Relaxed structures: P63/mmc Pt2B(0001) on P63/mmc Ru(0001)

7 cells of Pt2B(0001) on 9 of Ru(0001), with [1-540] along [11-20]; the film is strained by +4.7% and +4.7% in the plane and −3.8% along its normal. The learned potential PET-MAD placed the film on the substrate, for up to three pairs of terminations. DFT then relaxed up to 6 Å on each side of the interface, with the rest of the substrate held and the rest of the film rigid, and the same atoms of each slab alone.

The interface (21 B, 42 Pt and 54 Ru atoms), relaxed in r2SCAN+rVV10:
117
Lattice="8.0975 0 0 -4.0488 7.0126 0 0 0 40.32" pbc="T T F"
Ru 0.001 1.557 7.452
Ru 2.7 1.557 7.452
Ru 5.399 1.557 7.452
Ru -1.349 3.895 7.452
Ru 1.35 3.895 7.452
Ru 4.05 3.895 7.452
Ru -2.698 6.232 7.452
Ru 0.001 6.232 7.452
Ru 2.7 6.232 7.452
Ru 1.35 0.779 9.504
Ru 4.049 0.779 9.504
Ru 6.748 0.779 9.504
Ru 0 3.117 9.504
Ru 2.699 3.117 9.504
Ru 5.399 3.117 9.504
Ru -1.349 5.455 9.504
Ru 1.35 5.455 9.504
Ru 4.049 5.455 9.504
Ru -0.001 1.557 11.655
Ru 2.699 1.557 11.655
Ru 5.398 1.557 11.655
Ru -1.35 3.895 11.655
Ru 1.349 3.895 11.655
Ru 4.048 3.895 11.655
Ru -2.7 6.232 11.655
Ru -0.001 6.232 11.655
Ru 2.699 6.232 11.655
Ru 1.371 0.765 13.815
Ru 4.071 0.766 13.81
Ru 6.766 0.766 13.816
Ru 0.022 3.103 13.796
Ru 2.72 3.104 13.818
Ru 5.417 3.103 13.814
Ru -1.326 5.441 13.818
Ru 1.371 5.442 13.816
Ru 4.069 5.443 13.831
Ru 0.002 1.543 15.915
Ru 2.703 1.541 15.931
Ru 5.393 1.564 15.93
Ru -1.355 3.899 15.917
Ru 1.369 3.897 15.921
Ru 4.047 3.898 15.941
Ru -2.694 6.231 15.942
Ru 0.021 6.236 15.928
Ru 2.705 6.233 15.944
Ru 0.002 3.111 17.92
Ru 1.308 0.772 18.003
Ru 4.055 0.777 17.999
Ru 6.765 0.794 17.985
Ru 2.682 3.114 17.985
Ru 5.419 3.167 18.007
Ru -1.332 5.423 17.98
Ru 1.395 5.406 18.02
Ru 4.054 5.467 18.047
Pt 2.535 1.576 20.247
Pt 5.46 1.692 20.242
Pt 0.037 6.175 20.228
Pt 7.784 0.034 20.388
Pt 2.86 4.335 20.376
Pt -2.428 4.884 20.386
Pt 0.002 3.135 20.467
B 4.051 0.782 21.749
B 6.999 1.778 21.789
B 1.686 2.805 21.825
B -0.573 4.746 21.809
B 4.562 3.846 21.876
B 2.454 5.801 21.862
B -2.906 6.676 21.855
Pt 2.284 1.041 22.916
Pt 5.186 2.161 22.918
Pt 0.674 6.122 22.89
Pt 7.519 0.18 23.066
Pt -0.013 3.114 23.121
Pt 2.844 4.058 23.059
Pt -2.247 5.105 23.066
Pt 4.132 0.778 25.312
Pt 7.024 1.78 25.312
Pt 1.818 2.781 25.312
Pt 4.71 3.783 25.312
Pt -0.495 4.785 25.312
Pt 2.397 5.787 25.312
Pt -2.809 6.789 25.312
B 7.603 0.108 26.646
B 2.397 1.11 26.646
B 5.289 2.112 26.646
B 0.084 3.114 26.646
B 2.976 4.115 26.646
B -2.23 5.117 26.646
B 0.662 6.119 26.646
Pt 4.132 0.776 27.976
Pt 7.024 1.778 27.976
Pt 1.819 2.78 27.976
Pt 4.71 3.782 27.976
Pt -0.495 4.784 27.976
Pt 2.397 5.785 27.976
Pt -2.809 6.787 27.976
Pt 7.603 0.112 30.245
Pt 2.397 1.113 30.245
Pt 5.289 2.115 30.245
Pt 0.083 3.117 30.245
Pt 2.975 4.119 30.245
Pt -2.23 5.121 30.245
Pt 0.662 6.122 30.245
B 4.133 0.773 31.669
B 7.025 1.775 31.669
B 1.819 2.776 31.669
B 4.711 3.778 31.669
B -0.494 4.78 31.669
B 2.398 5.782 31.669
B -2.808 6.784 31.669
Pt 7.597 0.098 32.903
Pt 2.391 1.099 32.903
Pt 5.283 2.101 32.903
Pt 0.078 3.103 32.903
Pt 2.97 4.105 32.903
Pt -2.236 5.107 32.903
Pt 0.656 6.109 32.903

The strained slab of P63/mmc Pt2B(0001) alone (21 B and 42 Pt atoms), relaxed in r2SCAN+rVV10:
63
Lattice="8.0975 0 0 -4.0488 7.0126 0 0 0 25.6" pbc="T T F"
Pt 2.303 5.835 6.646
Pt 4.039 0.825 6.653
Pt 6.935 1.827 6.654
Pt 1.726 2.83 6.664
Pt 4.618 3.826 6.655
Pt -0.585 4.835 6.652
Pt -2.904 6.835 6.658
B 5.768 0.476 7.812
B 0.559 1.478 7.824
B 3.458 2.479 7.823
B -1.75 3.485 7.814
B 1.141 4.491 7.819
B 4.028 5.484 7.814
B -1.174 6.489 7.817
Pt 7.486 0.12 9.092
Pt 2.283 1.128 9.094
Pt 5.184 2.128 9.092
Pt -0.029 3.138 9.092
Pt 2.862 4.13 9.093
Pt -2.345 5.136 9.09
Pt 0.547 6.142 9.094
Pt 4.043 0.812 11.364
Pt 6.935 1.814 11.364
Pt 1.73 2.815 11.364
Pt 4.622 3.817 11.364
Pt -0.584 4.819 11.364
Pt 2.308 5.821 11.364
Pt -2.898 6.823 11.364
B 7.514 0.142 12.697
B 2.308 1.144 12.697
B 5.2 2.146 12.697
B -0.005 3.148 12.697
B 2.887 4.149 12.697
B -2.319 5.151 12.697
B 0.573 6.153 12.697
Pt 4.043 0.81 14.028
Pt 6.935 1.812 14.028
Pt 1.73 2.814 14.028
Pt 4.621 3.816 14.028
Pt -0.584 4.818 14.028
Pt 2.308 5.819 14.028
Pt -2.898 6.821 14.028
Pt 7.514 0.146 16.297
Pt 2.308 1.147 16.297
Pt 5.2 2.149 16.297
Pt -0.005 3.151 16.297
Pt 2.887 4.153 16.297
Pt -2.319 5.155 16.297
Pt 0.573 6.157 16.297
B 4.044 0.807 17.72
B 6.936 1.809 17.72
B 1.731 2.81 17.72
B 4.622 3.812 17.72
B -0.583 4.814 17.72
B 2.309 5.816 17.72
B -2.897 6.818 17.72
Pt 7.508 0.132 18.955
Pt 2.303 1.133 18.955
Pt 5.194 2.135 18.955
Pt -0.011 3.137 18.955
Pt 2.881 4.139 18.955
Pt -2.325 5.141 18.955
Pt 0.567 6.143 18.955
